Relaxed crystal structures

Sr2Pd2Bi (Immm), relaxed in r2SCAN:
{"group": "Immm", "cell": {"a": 4.746, "b": 6.045, "c": 9.116}, "sites": [["Sr", "4i", 0, 0, 0.2971], ["Pd", "4g", 0, 0.2738, 0], ["Bi", "2b", 0, 0.5, 0.5]]}

LiPd2Bi2 (Immm), relaxed in r2SCAN:
{"group": "Immm", "cell": {"a": 4.266, "b": 5.683, "c": 8.251}, "sites": [["Li", "2a", 0, 0, 0], ["Pd", "4h", 0, 0.2424, 0.5], ["Bi", "4j", 0.5, 0, 0.2967]]}

LiPd2Bi2 (P-6m2), relaxed in r2SCAN:
{"group": "P-6m2", "cell": {"a": 4.483, "c": 5.706}, "sites": [["Pd", "2g", 0, 0, 0.2484], ["Bi", "1c", "1/3", "2/3", 0], ["Bi", "1f", "2/3", "1/3", 0.5], ["Li", "1e", "2/3", "1/3", 0]]}
